Relaxed crystal structures

ZrGeO3 (R-3), relaxed in HSE06+D3:
{"group": "R-3", "cell": {"a": 5.302, "c": 18.613}, "sites": [["Zr", "6c", 0, 0, 0.1703], ["Ge", "6c", 0, 0, 0.391], ["O", "18f", 0.0052, 0.3296, 0.5581]]}

PbTiO3 (R-3), relaxed in HSE06+D3:
{"group": "R-3", "cell": {"a": 5.132, "c": 19.385}, "sites": [["Ti", "6c", 0, 0, 0.1656], ["Pb", "6c", 0, 0, 0.3856], ["O", "18f", -0.0004, 0.3714, 0.5552]]}

TiGeO3 (R-3), relaxed in HSE06+D3:
{"group": "R-3", "cell": {"a": 4.942, "c": 19.037}, "sites": [["Ti", "6c", 0, 0, 0.172], ["Ge", "6c", 0, 0, 0.3929], ["O", "18f", 0.002, 0.3417, 0.5554]]}

ZrSnO3 (R-3), relaxed in HSE06+D3:
{"group": "R-3", "cell": {"a": 5.396, "c": 19.757}, "sites": [["Zr", "6c", 0, 0, 0.1676], ["Sn", "6c", 0, 0, 0.3895], ["O", "18f", 0.002, 0.3437, 0.5554]]}
